Relaxed structures: Fm-3m BaF2(110) on Fm-3m Xe(110)

1 cell of BaF2(110) on 1 of Xe(110), with [1-10] along [1-10]; the film is strained by −0.6% and −0.6% in the plane and +0.6% along its normal. The learned potential PET-MAD placed the film on the substrate, for up to three pairs of terminations. DFT then relaxed up to 6 Å on each side of the interface, with the rest of the substrate held and the rest of the film rigid, and the same atoms of each slab alone.

The interface (9 Ba, 18 F and 9 Xe atoms), relaxed in r2SCAN+rVV10:
36
Lattice="4.3282 0 0 0 6.1209 0 0 0 51.2" pbc="T T F"
Xe 4.308 0.002 6.65
Xe 2.14 3.061 8.907
Xe 4.302 6.117 11.117
Xe 2.164 3.061 13.339
Xe 0 0 15.504
Xe 2.164 3.061 17.668
Xe 4.29 0.005 19.949
Xe 2.089 3.082 22.221
Xe 4.181 0.044 24.503
F 1.767 1.683 27.041
F 1.768 4.576 27.046
Ba 3.928 3.13 27.106
Ba 1.762 0.072 29.125
F 3.926 1.623 29.19
F 3.926 4.642 29.189
F 1.758 1.591 31.369
Ba 3.923 3.135 31.395
F 1.759 4.678 31.37
Ba 1.759 0.075 33.571
F 3.922 1.611 33.57
F 3.924 4.66 33.571
F 1.76 1.6 35.759
Ba 3.923 3.136 35.759
F 1.758 4.671 35.759
Ba 1.759 0.075 37.947
F 3.922 1.611 37.947
F 3.924 4.66 37.948
Ba 3.921 3.135 40.124
F 1.759 1.592 40.155
F 1.758 4.679 40.156
F 3.921 1.624 42.329
F 3.923 4.648 42.328
Ba 1.756 0.076 42.405
Ba 3.922 3.135 44.399
F 1.76 1.707 44.487
F 1.758 4.561 44.476

The strained slab of Fm-3m BaF2(110) alone (9 Ba and 18 F atoms), relaxed in r2SCAN+rVV10:
27
Lattice="4.3282 0 0 0 6.1209 0 0 0 30.72" pbc="T T F"
F 1.746 1.702 6.648
Ba 3.91 3.142 6.717
F 1.746 4.582 6.651
Ba 1.745 0.082 8.723
F 3.909 1.634 8.792
F 3.909 4.652 8.793
F 1.745 1.6 10.969
Ba 3.91 3.142 10.998
F 1.746 4.686 10.97
Ba 1.745 0.082 13.173
F 3.908 1.618 13.173
F 3.911 4.667 13.173
F 1.746 1.607 15.362
Ba 3.909 3.142 15.361
F 1.744 4.678 15.361
Ba 1.745 0.082 17.549
F 3.908 1.618 17.549
F 3.911 4.667 17.55
Ba 3.908 3.142 19.726
F 1.746 1.599 19.758
F 1.745 4.686 19.758
F 3.908 1.631 21.931
F 3.91 4.654 21.93
Ba 1.743 0.083 22.007
Ba 3.908 3.142 24.001
F 1.746 1.714 24.089
F 1.745 4.568 24.078
